Relaxed structures from a DFT study of gaseous CH2SiH3; name: silylmethyl radical

They can include metastable forms and fragments. An ion may have rearranged or come apart. Learned potentials proposed many of the starting structures.

The neutral form of the molecule with SMILES [CH2][SiH3] (1 C, 5 H and 1 Si atoms, doublet), relaxed in ωB97X-D3(BJ):
7
pbc="F F F"
C 1.1 -0.06 -0.134
Si -0.729 0.041 0.075
H 1.733 0.82 -0.197
H 1.632 -1.005 -0.164
H -1.247 1.292 -0.531
H -1.106 0.04 1.516
H -1.383 -1.128 -0.566

The cation of the molecule with SMILES [CH2][SiH3] (1 C, 5 H and 1 Si atoms, charge +1, singlet), relaxed in ωB97X-D3(BJ):
7
pbc="F F F"
C 0.724 -0.133 0.391
Si -0.82 0.153 -0.508
H 1.446 0.672 0.231
H 1.158 -1.108 0.159
H -1.29 1.511 -0.814
H 0.466 -0.134 1.464
H -1.684 -0.961 -0.922

The anion of the molecule with SMILES [CH2][SiH3] (1 C, 5 H and 1 Si atoms, charge -1, singlet), relaxed in ωB97X-D3(BJ):
7
pbc="F F F"
C 1.076 -0.435 0.01
Si -0.596 0.162 0.058
H 1.861 0.147 0.497
H 1.423 -0.964 -0.879
H -1.116 1.365 -0.753
H -1.036 0.598 1.439
H -1.612 -0.874 -0.373

The neutral form of the molecule with SMILES C=[SiH2] (1 C, 4 H and 1 Si atoms, singlet), relaxed in ωB97X-D3(BJ):
6
pbc="F F F"
C 0.917 -0.05 0.066
Si -0.769 0.042 -0.055
H 1.549 -0.234 -0.796
H 1.436 0.072 1.01
H -1.643 0.292 1.108
H -1.49 -0.122 -1.332

The cation of the molecule with SMILES C=[SiH2] (1 C, 4 H and 1 Si atoms, charge +1, doublet), relaxed in ωB97X-D3(BJ):
6
pbc="F F F"
C 0.942 -0.055 0.067
Si -0.841 0.052 -0.061
H 1.57 -0.243 -0.8
H 1.457 0.064 1.017
H -1.641 0.303 1.142
H -1.487 -0.12 -1.366

The anion of the molecule with SMILES C=[SiH2] (1 C, 4 H and 1 Si atoms, charge -1, doublet), relaxed in ωB97X-D3(BJ):
6
pbc="F F F"
C 0.901 0.058 0.048
Si -0.881 0.316 -0.105
H 1.536 0.088 -0.839
H 1.424 0.371 0.953
H -1.564 -0.233 1.141
H -1.416 -0.6 -1.197

The neutral form of the molecule with SMILES [CH][SiH3] (1 C, 4 H and 1 Si atoms, triplet), relaxed in ωB97X-D3(BJ):
6
pbc="F F F"
C 1.279 -0.233 -0.069
Si -0.519 0.002 -0.003
H 2.318 0.041 0.033
H -0.932 1.124 -0.886
H -0.955 0.304 1.385
H -1.192 -1.238 -0.459

The anion of the molecule with SMILES [CH][SiH3] (1 C, 4 H and 1 Si atoms, charge -1, doublet), relaxed in ωB97X-D3(BJ):
6
pbc="F F F"
C 1.458 -0.291 -0.2
Si -0.342 -0.112 -0.036
H 1.956 0.617 0.197
H -1.024 1.045 -0.761
H -0.928 0.035 1.364
H -1.119 -1.294 -0.563
